Relaxed structures: amorphous SiO2/HfO2 with an oxide layer of 50% Ba and 50% Ti

Each slab has the added oxide between SiO2 below and HfO2 above. Learned potentials melted, quenched and relaxed it. DFT then relaxed only its middle, for up to 12 steps.

A slab (Ba4Hf24O108Si24Ti4), relaxed in r2SCAN:
164
Lattice="10.5 0 0 0 10.5 0 0 0 31" pbc="T T F"
O 4.485 0.013 5.496
O 4.401 7.62 5.559
O 4.502 2.638 6.043
O 2.312 8.982 6.136
Si 3.951 9.093 6.095
O 3.802 5.15 6.238
Si 5.057 1.201 6.493
O 6.688 1.162 6.658
Si 4.222 6.594 6.84
O 2.048 3.235 6.87
Si 3.596 3.694 6.887
O 0.42 6.954 7.273
Si 1.615 8.083 7.346
O 8.996 0.065 7.545
O 10.227 4.294 7.496
O 5.656 6.439 7.582
O 4.698 9.013 7.559
O 8.428 6.353 7.771
O 2.917 7.122 7.754
Si 7.608 0.792 7.974
O 4.47 0.941 8.01
Si 0.862 3.185 7.971
Si 9.959 5.845 8.012
O 0.916 9.347 8.146
O 0.477 1.61 8.154
Si 10.395 0.1 8.407
O 4.059 3.789 8.434
Si 6.963 6.134 8.474
Si 5.059 10.08 8.707
O 8.03 2.126 8.846
O 6.933 4.547 8.765
O 6.671 10.283 8.873
O 1.39 3.783 9.397
O 10.11 5.96 9.612
Si 7.42 3.397 9.737
O 6.9 7.036 9.772
O 10.106 0.064 10.023
Si 4.359 3.283 9.988
O 4.583 9.304 10.02
O 4.243 1.717 10.547
O 5.92 3.472 10.481
O 8.65 3.925 10.668
O 8.444 8.865 10.896
Si 1.679 3.853 10.99
O 3.325 4.17 10.95
Si 9.572 5.258 10.966
Si 7.587 7.557 11.13
Si 9.472 10.003 11.422
Si 4.852 8.817 11.541
O 0.508 4.823 11.652
O 8.543 6.328 11.693
O 1.546 2.482 11.838
O 6.218 7.958 11.931
Si 4.908 1.322 12.04
O 3.629 7.875 11.969
O 8.746 0.63 12.31
O 4.933 10.232 12.309
O 6.331 1.906 12.371
O 10.487 9.222 12.421
O 2.085 0.093 12.856
Si 2.25 1.679 13.062
O 3.854 2.033 13.093
Ba 5.626 4.7 13.303
Si 3.341 7.536 13.562
Si 1.078 9.528 13.586
Ti 7.727 1.382 13.688
O 7.846 3.257 13.78
O 3.383 5.974 13.852
O 1.838 8.118 13.88
O 4.463 8.417 14.341
O 1.764 2.08 14.52
O 8.544 5.57 14.467
O 7.514 8.341 14.524
O 6.353 0.552 14.696
O 10.244 3.62 15.045
Si 8.691 4.002 14.956
Ti 5.982 9.247 14.954
O 0.545 10.165 14.987
O 8.838 1.314 15.175
Ti 8.379 7.067 15.486
Ba 1.487 5.606 15.641
Hf 0.222 1.737 15.819
O 5.497 4.273 15.889
O 10.082 7.526 15.898
Ba 3.823 2.323 16.239
O 8.028 3.779 16.403
O 5.888 9.189 16.69
O 7.391 6.456 16.845
O 2.366 8.788 16.776
Hf 0.494 9.008 16.944
O 4.128 6.935 16.966
O 1.404 2.836 17.058
Ti 6.604 4.804 17.161
Ba 7.289 1.092 17.434
O 10.385 0.377 17.492
O 4.283 0.45 17.767
Hf 4.133 8.856 17.84
O 2.409 5.195 18.128
Si 3.767 6.056 18.255
O 5.134 5.185 18.529
O 10.297 8.247 18.644
O 9.774 2.566 18.741
O 7.033 3.604 18.677
O 3.64 2.922 18.929
Hf 1.288 3.594 18.933
O 10.137 5.062 18.965
O 2.689 9.654 19.158
O 3.631 7.234 19.414
Hf 10.235 0.712 19.6
Hf 3.569 0.988 19.64
O 1.563 1.629 19.714
O 5.528 8.929 19.695
O 8.288 0.016 19.771
O 5.665 1.292 19.917
Hf 5.332 3.587 19.921
Hf 9.573 6.82 19.902
O 7.485 6.619 19.964
Hf 8.686 3.731 20.084
Hf 2.375 8.46 20.682
Hf 6.633 10.238 20.776
O 1.014 6.991 20.887
Hf 5.797 7.056 20.912
O 4.589 5.194 21.031
O 0.633 9.868 21.014
O 9.616 2.164 21.115
O 1.614 3.849 21.13
O 6.94 3.356 21.217
O 9.373 5.202 21.297
O 3.434 0.023 21.506
O 4.324 2.609 21.58
O 9.426 7.791 21.926
O 6.756 8.571 21.923
O 3.701 7.871 22.09
Hf 3.289 4.295 22.35
Hf 0.542 2.62 22.466
Hf 0.2 6.052 22.691
O 6.438 6.306 22.788
O 6.761 0.407 22.947
Hf 5.936 2.579 22.906
Hf 0.044 9.402 22.895
O 2.216 5.777 23.092
Hf 3.12 0.686 23.327
O 10.31 4.111 23.373
Hf 7.982 7.729 23.408
O 10.268 0.943 23.469
O 2.367 2.614 23.499
O 5.002 4.238 23.601
O 1.834 9.741 23.63
O 7.79 2.818 23.665
O 0.748 7.652 23.878
Hf 2.839 7.81 23.882
O 8.924 9.409 24.025
O 9.046 6.151 24.114
O 4.836 1.429 24.15
Hf 8.558 1.067 24.585
Hf 5.643 5.951 24.624
O 3.956 9.543 24.582
Hf 5.876 9.994 24.564
O 6.441 8.022 24.734
Hf 8.682 4.194 24.799
O 3.889 6.683 25.126
O 7.028 4.952 25.598
O 9.28 2.538 25.703
O 7.116 0.375 25.754

A slab (Ba4Hf24O108Si24Ti4), relaxed in r2SCAN:
164
Lattice="10.5 0 0 0 10.5 0 0 0 29" pbc="T T F"
O 0.985 2.749 5.069
O 1.237 5.369 5.196
O 4.037 5.784 5.267
O 2.121 0.061 5.443
O 10.129 0.573 5.444
O 2.299 7.861 5.421
O 9.185 4.072 5.652
Si 2.515 6.272 5.744
O 8.583 8.67 5.748
Si 1.067 1.28 5.778
O 7.373 2.01 5.831
Si 0.334 4.105 5.766
O 6.572 4.59 5.755
O 6.233 7.219 5.815
Si 5.492 5.781 6.081
Si 7.741 3.559 6.283
Si 1.964 9.177 6.318
O 6.373 9.893 6.288
Si 7.108 8.425 6.447
Si 9.562 9.841 6.357
Si 7.122 0.737 6.846
O 0.416 9.106 6.868
O 1.441 1.63 7.347
O 8.574 0.166 7.373
O 0.587 4.054 7.367
O 2.531 6.176 7.362
O 5.068 5.57 7.641
O 2.905 9.26 7.644
O 7.752 3.458 7.938
O 3.155 3.699 7.912
O 7.347 8.009 8.007
O 6.284 1.317 8.103
Si 1.657 3.068 8.084
Si 3.575 5.255 8.196
Si 6.619 2.714 8.917
O 4.901 8.157 8.974
Si 3.486 8.907 9.111
Si 6.47 7.88 9.404
O 5.451 3.523 9.478
O 1.246 3.218 9.715
O 3.424 5.615 9.739
O 6.669 6.353 9.945
O 2.358 7.993 9.889
O 7.729 2.112 10.09
Ba 8.954 10.236 10.059
O 0.862 5.864 10.172
O 3.59 10.128 10.197
O 9.424 4.097 10.5
Si 2.32 6.496 10.484
O 7.051 8.899 10.454
Si 0.495 4.358 10.67
Si 8.253 3.214 11.151
Si 6.533 5.666 11.387
O 7.034 4.129 11.595
O 4.995 5.53 11.872
Ti 3.508 9.641 11.961
O 2.649 6.445 12.081
O 0.756 4.508 12.295
O 4.481 8.173 12.257
O 8.774 2.502 12.505
O 8.312 10.397 12.455
O 7.285 6.343 12.63
O 1.785 9.243 12.557
Si 4.165 6.612 12.73
O 4.357 0.369 13.03
Si 8.209 1.21 13.314
Ba 8.409 8.155 13.636
Si 0.815 5.348 13.711
O 6.617 1.589 13.755
O 0.818 7.051 13.83
Si 1.466 8.569 14.018
Si 5.474 0.466 14.157
Ba 6.432 4.496 14.328
O 4.465 6.331 14.261
O 9.953 4.99 14.547
O 9.169 1.084 14.605
O 2.074 4.77 14.552
O 6.293 9.691 14.783
O 2.816 8.84 14.909
O 0.475 9.499 14.94
O 2.35 1.743 15.065
O 4.809 0.712 15.712
Ti 2.194 3.388 15.762
Hf 2.16 0.004 16.037
O 8.046 6.24 16.034
Ti 9.356 0.051 16.067
O 8.538 8.94 16.128
Ti 9.298 4.876 16.288
O 7.496 0.808 16.438
Si 6.14 10.381 16.424
O 8.194 3.489 16.54
Ba 4.098 7.227 16.598
O 0.483 0.787 16.675
O 0.657 3.492 16.755
O 3.676 3.515 16.838
O 6.11 8.99 17.29
Hf 7.739 7.635 17.544
O 2.082 9.085 17.676
O 9.845 5.82 17.886
O 5.75 0.814 18.013
O 2.58 1.176 18.02
O 2.244 6.198 18.009
O 6.171 6.361 18.025
O 9.259 0.651 18.129
Hf 7.641 2.069 18.093
Hf 0.438 2.103 18.345
O 9.527 8.342 18.314
Hf 4.313 2.342 18.369
Hf 0.849 7.594 18.475
O 6.206 3.369 18.59
O 9.174 3.082 18.976
O 1.034 3.752 19.47
O 4.152 9.04 19.54
O 4.02 3.811 19.622
Hf 5.873 5.177 19.557
O 7.516 8.836 19.566
Hf 2.514 10.165 19.564
Hf 9.66 4.882 19.67
Hf 2.525 5.117 19.652
Hf 9.321 9.88 19.696
Hf 5.861 9.993 19.652
O 0.831 8.961 19.947
O 7.618 0.941 20.042
O 0.689 0.98 20.033
O 7.812 5.765 20.049
O 4.197 1.057 20.099
O 0.702 6.282 20.133
O 4.234 6.254 20.145
O 5.967 5.056 21.748
O 5.969 10.303 21.748
O 9.47 10.303 21.744
O 2.458 5.051 21.752
O 9.464 5.056 21.755
O 2.46 10.3 21.751
O 5.965 2.328 21.941
O 9.463 2.33 21.942
O 2.472 7.577 21.947
O 5.972 7.58 21.939
O 9.475 7.577 21.947
O 2.462 2.324 21.95
Hf 0.711 1.21 22.233
Hf 4.215 1.212 22.236
Hf 7.717 1.212 22.23
Hf 0.721 6.46 22.241
Hf 4.221 6.463 22.234
Hf 7.721 6.463 22.235
Hf 2.463 3.795 23.336
Hf 5.966 3.797 23.33
Hf 9.464 3.796 23.335
Hf 2.473 9.045 23.336
Hf 5.974 9.045 23.331
Hf 9.474 9.048 23.331
O 0.715 5.085 23.712
O 4.214 5.087 23.702
O 7.712 5.088 23.708
O 0.716 10.334 23.705
O 4.218 10.336 23.704
O 7.725 10.336 23.699
O 0.709 2.643 23.762
O 4.217 2.647 23.761
O 7.713 2.646 23.758
O 0.726 7.892 23.768
O 4.228 7.895 23.762
O 7.721 7.896 23.76

A slab (Ba4Hf24O108Si24Ti4), relaxed in r2SCAN:
164
Lattice="10.5 0 0 0 10.5 0 0 0 29" pbc="T T F"
O 5.09 1.649 5.135
O 3.092 10.142 5.117
O 2.459 2.173 5.151
O 7.808 2.2 5.4
O 2.63 7.328 5.425
Si 3.602 1.123 5.62
O 10.441 2.784 5.715
O 6.095 4.151 5.662
O 2.141 4.635 5.808
O 9.418 0.23 5.878
Si 6.279 2.517 5.852
O 0.182 6.115 5.87
Si 1.507 3.139 6.047
Si 3.26 8.761 5.968
Si 9.194 1.832 6.176
Si 1.749 6.162 6.2
O 4.846 8.746 6.191
O 8.343 5.433 6.307
O 9.32 8.074 6.435
O 6.265 6.781 6.607
Si 6.777 5.261 6.652
O 7.219 9.412 6.73
Si 9.443 6.507 6.806
Si 8.832 9.543 6.831
Si 6.088 8.315 7.097
O 3.617 1.126 7.251
O 2.619 8.9 7.445
O 6.202 2.205 7.451
O 1.699 2.822 7.642
O 8.988 1.961 7.801
O 1.749 6.509 7.808
O 6.53 4.688 8.152
Si 3.077 2.262 8.278
O 9.324 9.931 8.329
O 4.138 3.494 8.378
O 9.465 6.393 8.438
Si 5.746 3.326 8.529
Si 2.61 7.685 8.52
O 5.972 8.357 8.73
O 3.969 6.852 8.834
Si 9.413 0.923 8.949
O 0.413 1.298 9.307
O 2.827 1.802 9.798
Si 5.229 7.478 9.839
O 1.98 8.304 9.906
O 5.806 2.595 10.012
Si 9.666 6.333 10.02
O 8.498 1.127 10.24
O 9.177 7.896 10.307
O 0.585 5.92 10.538
Si 1.396 1.47 10.556
Ba 2.641 4.732 10.556
O 6.15 6.391 10.569
O 8.501 5.376 10.676
O 4.806 8.528 10.95
O 1.326 0.045 11.26
Si 1.548 8.959 11.36
Si 5.372 1.872 11.454
O 1.097 2.715 11.508
O 4.474 0.487 11.586
Si 7.37 6.022 11.632
Si 8.294 0.873 11.813
Si 9.135 8.35 11.847
O 6.773 1.371 12.127
O 8.449 9.784 12.102
O 0.267 8.354 12.169
Si 4.341 9.454 12.187
O 4.629 3 12.333
O 3.923 5.776 12.432
O 2.805 8.882 12.393
O 8.113 7.244 12.493
O 6.798 5.038 12.761
O 9.203 1.643 12.862
Ti 0.088 2.899 13.191
Ti 4.82 4.599 13.345
O 9.794 4.474 13.623
O 5.091 9.238 13.585
O 1.159 2.486 14.411
Ba 2.062 7.102 14.463
Hf 8.092 4.715 14.696
Ba 6.972 1.012 14.899
O 6.051 4.3 14.915
O 3.704 4.745 14.865
O 0.316 8.802 14.916
Si 4.927 8.777 15.246
O 5.014 7.107 15.276
O 3.405 9.213 15.633
O 8.2 3.121 15.824
O 8.226 6.117 15.952
O 6.103 9.522 15.981
Ti 5.109 5.414 16.071
O 8.856 10.437 16.276
Ti 10.374 9.438 16.418
Ba 2.368 2.89 16.692
O 1.065 0.293 17.334
O 3.941 5.044 17.442
O 3.88 0.986 17.486
O 6.412 4.854 17.533
O 9.3 8.202 17.508
O 1.269 5.109 17.62
O 1.415 8.101 17.63
O 6.648 1.167 17.661
Hf 2.942 9.757 17.701
Hf 7.786 2.934 17.843
O 4.011 7.941 17.763
O 6.802 8.058 17.947
Hf 8.034 6.406 17.988
Hf 7.786 9.834 17.955
Hf 2.685 6.477 18.237
O 8.978 4.494 18.255
O 9.227 1.793 18.378
Hf 5.153 1.182 19.134
Hf 0.281 0.993 19.227
Hf 0.168 4.769 19.238
O 4.177 2.946 19.272
Hf 5.232 4.622 19.296
Hf 5.33 8.096 19.331
Hf 0.076 8.215 19.26
O 9.396 9.901 19.311
O 9.458 6.548 19.444
O 4.168 9.852 19.372
O 1.068 2.891 19.555
O 6.718 3.017 19.643
O 4.106 6.329 19.692
O 6.699 6.3 19.718
O 1.501 9.831 19.707
O 6.649 9.934 19.706
O 1.417 6.462 19.791
O 0.261 1.155 21.372
O 5.511 1.15 21.384
O 5.506 4.645 21.386
O 0.256 4.651 21.373
O 5.507 8.141 21.386
O 0.258 8.153 21.374
O 2.79 1.15 21.568
O 8.039 1.148 21.578
O 8.033 4.645 21.586
O 2.786 4.654 21.57
O 8.036 8.147 21.581
O 2.788 8.152 21.57
Hf 1.673 2.901 21.851
Hf 6.922 2.895 21.873
Hf 1.672 6.402 21.854
Hf 6.922 6.396 21.872
Hf 1.673 9.902 21.854
Hf 6.925 9.897 21.868
Hf 4.256 1.148 22.965
Hf 9.514 1.149 22.963
Hf 4.255 4.649 22.966
Hf 9.513 4.646 22.965
Hf 4.255 8.148 22.966
Hf 9.512 8.148 22.964
O 0.309 2.901 23.33
O 5.552 2.896 23.345
O 0.308 6.399 23.331
O 5.553 6.394 23.345
O 0.307 9.904 23.329
O 5.551 9.898 23.335
O 3.109 2.901 23.381
O 8.366 2.895 23.398
O 3.109 6.403 23.386
O 8.367 6.399 23.394
O 3.108 9.9 23.389
O 8.366 9.9 23.394

A slab (Ba4Hf24O108Si24Ti4), relaxed in r2SCAN:
164
Lattice="10.5 0 0 0 10.5 0 0 0 29" pbc="T T F"
O 4.387 8.602 5.178
O 2.157 7.042 5.317
O 7.006 9.18 5.343
O 1.742 9.541 5.396
O 4.971 0.527 5.588
O 9.665 8.575 5.605
Si 2.89 8.423 5.753
Si 5.517 9.542 5.894
O 5.868 2.868 6.032
O 10.315 5.756 5.997
O 10.125 0.453 6.125
O 2.182 4.626 6.057
O 7.888 6.806 6.101
O 8.047 4.34 6.202
Si 8.16 8.385 6.176
Si 0.329 9.527 6.215
O 3.144 2.26 6.34
Si 1.388 6 6.295
Si 4.702 1.822 6.499
O 0.4 2.81 6.516
Si 8.85 5.644 6.666
Si 1.938 3.24 6.82
Si 7.188 3.207 6.924
Si 9.874 1.693 7.097
O 8.286 2.009 7.079
O 3.113 8.473 7.37
O 5.635 9.435 7.508
O 1.496 6.551 7.826
O 8.072 8.752 7.771
O 0.643 9.047 7.753
O 4.987 1.571 8.091
O 8.966 5.626 8.289
Si 1.843 8.073 8.294
O 1.97 3.516 8.405
O 6.578 3.609 8.393
O 10.328 1.296 8.582
Si 6.776 9.222 8.634
Si 5.431 2.685 9.189
O 7.309 0.106 9.283
O 2.345 0.323 9.305
Si 0.922 1.076 9.738
O 6.309 8.201 9.802
O 4.094 3.401 9.889
Si 2.423 3.578 9.947
Si 8.899 5.68 9.873
O 2.08 8.238 9.874
O 7.321 5.783 10.266
O 9.595 7.103 10.348
O 6.137 2.002 10.487
O 1.477 2.387 10.55
Si 2.074 9.729 10.534
Si 7.431 0.957 10.648
O 9.53 4.379 10.59
O 8.722 1.914 10.831
O 2.054 4.882 10.842
O 0.535 10.342 10.761
Si 6.603 7.059 10.926
O 5.198 6.512 11.532
Si 9.064 3.26 11.737
O 2.974 9.856 11.818
O 7.33 10.434 11.867
O 7.611 7.642 12.101
Ti 9.5 7.605 12.094
Si 1.642 5.581 12.297
O 2.654 6.866 12.399
O 7.86 3.778 12.622
O 0.132 6.223 12.579
Ba 5.355 3.341 12.7
O 10.284 2.914 12.771
Si 4.232 7.019 12.761
O 3.086 2.123 13.112
O 10.022 9.005 13.132
O 5.18 0.63 13.188
O 4.739 8.488 13.152
Ti 6.255 9.661 13.177
Ti 3.377 0.322 13.392
O 1.844 4.489 13.462
O 1.266 0.576 13.662
Ti 1.385 2.645 13.675
O 4.353 5.87 13.933
Si 0.118 10.035 14.247
O 6.532 6.98 14.584
O 7.027 9.624 14.726
O 6.206 4.284 14.942
O 9.591 0.524 15.036
Si 5.582 5.796 15.023
Ba 9.01 4.428 15.139
O 3.468 10.463 15.218
O 1.019 9.321 15.411
O 1.276 2.502 15.489
O 5.523 1.689 16.085
Hf 1.707 0.637 16.216
Hf 7.138 8.088 16.183
O 8.226 6.388 16.374
O 5.037 5.759 16.54
Ba 2.071 7.003 16.577
O 9.061 8.768 16.674
Hf 5.661 3.484 16.789
Hf 8.845 0.151 16.919
O 4.968 8.393 16.874
Hf 4.931 10.494 16.929
O 0.134 5.591 17.142
O 6.938 10.07 17.291
O 7.462 3.241 17.558
O 0.29 0.493 17.655
O 3.103 0.647 17.675
O 3.91 3.419 17.697
Hf 9.317 6.834 18.056
O 7.152 7.645 18.223
Hf 5.107 6.924 18.446
O 0.548 8.045 18.426
Ba 0.339 3.577 18.791
O 3.349 6.062 18.897
O 5.228 0.025 19.041
O 8.735 0.047 19.007
O 5.801 5.125 18.999
O 8.786 5.332 19.229
Hf 7.112 9.315 19.439
Hf 7.463 3.898 19.526
Hf 3.976 4.175 19.494
Hf 0.052 9.61 19.459
Hf 3.474 0.767 19.748
O 2.496 2.637 19.935
O 1.93 10.183 19.89
O 5.471 2.814 20.025
O 5.502 8.044 20.037
O 8.952 8.229 19.972
O 8.904 2.689 20.052
O 0.263 4.096 21.636
O 3.764 4.096 21.638
O 7.265 4.093 21.637
O 0.271 9.347 21.632
O 3.77 9.341 21.633
O 7.265 9.345 21.635
O 0.264 1.57 21.83
O 3.767 1.568 21.823
O 7.262 1.567 21.828
O 0.261 6.819 21.831
O 3.764 6.817 21.834
O 7.268 6.815 21.825
Hf 2.015 2.685 22.116
Hf 5.513 2.687 22.118
Hf 9.013 2.685 22.119
Hf 2.014 7.933 22.116
Hf 5.517 7.933 22.117
Hf 9.014 7.935 22.116
Hf 0.266 0.098 23.217
Hf 3.767 0.097 23.215
Hf 7.263 0.1 23.219
Hf 0.26 5.347 23.222
Hf 3.761 5.347 23.223
Hf 7.265 5.349 23.22
O 2.018 1.243 23.64
O 5.512 1.248 23.646
O 9.012 1.248 23.645
O 2.012 4.051 23.592
O 5.511 4.055 23.593
O 9.012 4.055 23.592
O 2.008 6.494 23.646
O 5.517 6.496 23.644
O 2.019 9.302 23.587
O 5.518 9.305 23.59
O 9.018 9.308 23.584
O 9.01 6.5 23.651

A slab (Ba4Hf24O108Si24Ti4), relaxed in r2SCAN:
164
Lattice="10.5 0 0 0 10.5 0 0 0 29" pbc="T T F"
O 1.002 2.716 5.125
O 2.278 7.878 5.146
O 2.104 0.169 5.187
O 9.487 4.816 5.242
O 1.642 5.239 5.253
O 3.65 2.209 5.39
O 10.461 9.365 5.449
Si 2.14 1.703 5.739
Si 0.465 4.179 5.667
Si 1.547 9.244 5.728
O 4.192 6.049 5.832
O 9.032 7.354 5.832
O 7.857 9.764 5.795
O 6.905 5.936 5.89
Si 2.596 6.413 5.851
O 5.622 3.816 5.989
Si 8.516 5.862 6.103
O 6.033 1.217 6.161
Si 4.952 2.414 6.337
Si 9.152 8.893 6.261
Si 5.515 5.344 6.504
Si 6.982 0.121 6.864
O 0.287 3.91 7.257
O 1.738 9.137 7.332
O 2.01 1.713 7.375
O 2.138 6.531 7.406
O 8.753 5.523 7.667
O 6.092 9.52 7.694
O 8.085 0.843 7.847
O 4.447 2.524 7.888
O 9.304 9.105 7.896
O 5.449 5.414 8.14
Si 2.284 7.912 8.229
O 3.814 0.083 8.255
Si 3.244 1.565 8.418
Si 9.769 4.477 8.357
O 3.886 8.082 8.477
Si 4.805 9.402 8.665
Si 8.814 10.316 8.912
O 8.913 3.362 9.091
O 2.151 4.347 9.541
O 10.445 5.437 9.513
O 1.61 7.407 9.62
O 10.085 0.452 9.695
Si 5.777 5.328 9.738
O 2.817 1.795 9.926
Si 1.441 5.775 9.997
O 6.654 6.675 10.089
O 7.765 9.889 10.079
O 6.641 3.989 10.204
O 5.191 9.539 10.2
Si 8.151 3.442 10.518
Si 2.071 3.064 10.572
O 4.425 5.363 10.614
O 0.557 2.639 10.891
Si 10.019 1.364 11.082
O 8.482 1.981 11.128
Si 6.467 9.995 11.119
O 2 5.886 11.545
Si 7.272 7.21 11.487
O 8.842 4.391 11.634
O 8.929 7.075 11.597
O 2.967 3.481 11.858
Si 3.442 5.072 11.925
O 6.131 0.733 12.005
O 6.687 8.601 12.014
Ba 0.974 8.682 12.279
O 10.416 0.567 12.384
Si 8.692 5.701 12.543
O 7.064 6.031 12.642
O 4.144 5.347 13.28
Ba 5.472 2.492 13.697
O 9.568 5.607 13.851
O 2.696 8.986 14.045
Ba 4.88 7.665 14.178
O 0.312 7.867 14.518
Ba 10.403 1.756 14.79
Si 9.713 6.815 15.014
O 8.23 7.478 15.048
O 7.513 1.842 15.083
O 1.292 3.879 15.272
O 6.318 9.729 15.702
Hf 1.94 8.626 15.794
O 2.646 6.634 16.141
O 0.707 10.204 16.195
O 5.901 6.928 16.339
Ti 7.326 0.668 16.387
Ti 2.168 4.827 16.41
O 10.218 6.171 16.379
Ti 7.27 8.255 16.431
O 8.62 9.861 16.581
O 3.716 3.841 16.673
O 3.5 9.45 16.788
O 8.736 1.569 17.775
O 6.164 1.04 17.88
O 8.447 7.708 17.865
Hf 10.159 10.224 17.924
O 1.027 4.604 18.11
O 6.031 4.753 18.147
Hf 5.015 6.62 18.126
O 0.657 8.311 18.085
O 0.759 1.488 18.157
O 8.871 4.731 18.191
O 6.115 8.543 18.16
O 3.694 1.446 18.28
Hf 4.555 10.017 18.341
Hf 9.997 6.47 18.359
Hf 4.503 3.336 18.472
Hf 9.921 3.059 18.569
O 3.528 5.275 18.887
O 3.682 7.915 18.892
O 8.543 10.029 19.453
Hf 7.335 1.226 19.59
Hf 2.149 1.34 19.639
Hf 7.4 4.792 19.641
Hf 7.473 8.297 19.664
Hf 1.958 8.437 19.672
Ti 2.019 4.696 19.767
O 3.186 10.107 19.858
O 5.959 2.985 20.025
O 8.498 2.955 19.968
O 3.126 3.157 19.975
O 1.009 6.486 20.011
O 8.65 6.535 19.993
O 6.048 6.582 19.977
O 0.71 10.123 20.011
O 6.014 10.122 20.136
O 0.695 3.15 20.16
O 7.141 1.315 21.741
O 7.144 4.822 21.744
O 7.142 8.314 21.748
O 1.894 1.319 21.753
O 1.897 4.817 21.76
O 1.894 8.312 21.753
O 4.614 1.308 21.942
O 9.869 1.318 21.943
O 9.87 4.814 21.948
O 4.618 8.308 21.948
O 9.869 8.316 21.942
O 4.619 4.811 21.951
Hf 0.487 3.066 22.242
Hf 5.73 3.059 22.225
Hf 0.488 6.565 22.238
Hf 5.736 6.561 22.236
Hf 0.485 10.065 22.233
Hf 5.731 10.06 22.231
Hf 3.15 1.307 23.338
Hf 8.397 1.314 23.327
Hf 3.153 4.808 23.343
Hf 8.397 4.814 23.33
Hf 3.15 8.306 23.339
Hf 8.4 8.315 23.33
O 1.858 3.059 23.717
O 7.105 3.067 23.693
O 1.858 6.566 23.715
O 7.107 6.566 23.709
O 1.858 10.064 23.705
O 7.106 10.07 23.699
O 4.301 3.054 23.761
O 9.545 3.063 23.763
O 4.301 6.556 23.766
O 9.547 6.566 23.757
O 4.301 10.057 23.764
O 9.547 10.065 23.756

A slab (Ba4Hf24O108Si24Ti4), relaxed in r2SCAN:
164
Lattice="10.5 0 0 0 10.5 0 0 0 29" pbc="T T F"
O 3.56 4.599 5.073
O 1.228 3.155 5.276
O 6.222 5.467 5.327
O 5.62 2.829 5.4
O 1.014 5.761 5.426
O 0.452 0.403 5.671
Si 5.069 4.354 5.72
Si 2.032 4.522 5.725
O 8.871 6.285 5.741
O 6.392 0.08 5.784
O 6.923 8.059 5.849
O 0.21 8.219 5.931
Si 7.275 6.494 6.082
Si 0.953 1.858 6.237
Si 10.4 6.647 6.227
Si 6.131 1.59 6.352
Si 10.399 9.663 6.604
Si 7.186 9.444 6.663
O 2.431 1.623 6.847
O 8.786 9.761 6.774
O 7.603 1.926 6.911
O 10.278 2.245 7.291
O 4.848 4.446 7.327
O 2.263 4.556 7.337
O 5.017 1.381 7.505
O 8.531 4.134 7.667
O 7.056 6.276 7.674
Si 8.781 2.547 7.798
O 0.083 6.417 7.838
Si 3.51 1.493 8.039
O 0.661 9.747 8.049
O 6.623 9.384 8.198
Si 3.548 4.322 8.296
Si 7.683 5.137 8.605
O 3.064 0.186 8.848
O 3.448 2.837 8.943
Si 1.539 10.325 9.313
O 8.893 2.242 9.381
Si 10.246 6.243 9.388
O 3.598 5.34 9.527
O 8.699 5.895 9.592
O 6.755 4.294 9.667
O 0.802 1.188 9.805
Si 6.423 9.34 9.759
O 0.684 5.015 9.864
O 6.585 0.376 10.263
O 5.065 8.615 10.266
O 10.454 7.469 10.431
Si 10.047 1.903 10.492
O 7.658 8.577 10.508
O 1.749 9.377 10.584
Si 3.751 5.068 11.13
Si 6.519 3.941 11.283
O 9.158 0.905 11.416
O 4.886 3.978 11.431
Si 0.787 4.554 11.412
Si 7.519 0.921 11.468
O 0.047 3.11 11.456
O 6.962 2.392 11.723
O 4.071 6.54 11.7
Si 4.693 8.008 11.749
O 2.366 4.492 11.787
Si 10.365 7.282 12.05
Si 7.592 8.594 12.124
Si 1.991 9.409 12.212
O 7.21 4.902 12.319
O 0.067 5.689 12.339
O 3.598 8.986 12.453
O 6.121 8.063 12.58
O 7.447 10.203 12.632
O 8.939 7.878 12.658
O 1.085 8.096 12.739
O 1.592 0.19 13.002
O 5.535 5.903 14.143
Ti 6.989 4.768 14.304
Ba 9.884 0.799 14.436
O 8.795 4.32 14.417
Ba 5.446 10.192 14.655
O 6.125 3.267 14.862
O 0.352 2.826 15.484
O 4.628 8.152 15.521
Ba 2.758 3.347 15.617
Ba 1.977 7.951 15.743
Ti 9.881 4.246 15.844
Ti 5.348 6.553 15.829
O 7.2 5.765 16.027
O 0.601 10.139 16.132
O 7.234 1.022 16.218
O 4.454 1.415 16.209
O 0.601 5.554 16.163
O 3.882 5.599 16.297
Ti 5.997 2.34 16.498
O 9.238 4.175 17.64
O 5.822 4.001 17.706
O 2.507 9.477 17.9
O 9.137 9.451 17.926
O 5.783 9.58 17.92
Hf 0.54 0.157 18.006
O 2.259 1.523 17.996
O 9.36 1.469 18.02
O 2.28 4.254 18.029
O 5.709 6.703 17.963
Hf 7.539 5.539 18.146
O 9.277 6.681 18.098
O 2.244 6.8 18.117
Hf 7.599 0.218 18.313
O 5.843 1.542 18.291
Hf 0.555 5.551 18.335
Hf 4.04 0.275 18.352
Hf 3.928 5.5 18.373
Hf 2.222 2.833 19.544
Hf 9.319 2.82 19.507
Hf 5.787 8.194 19.506
Hf 9.254 8.161 19.512
Hf 5.837 3.002 19.628
O 7.585 4.09 19.61
Hf 2.314 8.233 19.569
O 0.547 9.285 19.564
O 0.436 4.069 19.695
O 4.1 4.053 19.77
O 7.497 9.306 19.825
O 4.083 9.352 19.843
O 7.458 6.774 19.894
O 3.965 1.533 19.988
O 7.624 1.531 20
O 0.546 1.559 20.002
O 0.533 6.802 20.008
O 4.044 6.809 19.977
O 2.28 2.688 21.666
O 5.782 2.692 21.663
O 9.274 2.695 21.667
O 2.296 7.937 21.659
O 5.789 7.941 21.659
O 9.281 7.942 21.666
O 2.284 0.162 21.855
O 5.788 0.165 21.854
O 9.286 0.164 21.857
O 2.288 5.41 21.858
O 5.788 5.413 21.861
O 9.288 5.416 21.869
Hf 0.535 1.278 22.148
Hf 4.036 1.279 22.143
Hf 7.536 1.284 22.146
Hf 0.54 6.526 22.148
Hf 4.04 6.528 22.145
Hf 7.536 6.532 22.151
Hf 2.29 9.19 23.244
Hf 5.789 9.194 23.243
Hf 9.287 9.195 23.249
Hf 2.286 3.942 23.251
Hf 5.784 3.942 23.251
Hf 9.283 3.943 23.256
O 0.53 2.646 23.622
O 4.035 2.648 23.618
O 7.529 2.65 23.624
O 0.545 7.896 23.615
O 4.043 7.899 23.617
O 7.533 7.901 23.623
O 0.54 5.088 23.681
O 4.034 5.092 23.677
O 7.534 5.093 23.681
O 0.538 10.337 23.674
O 4.037 10.341 23.669
O 7.539 10.344 23.671
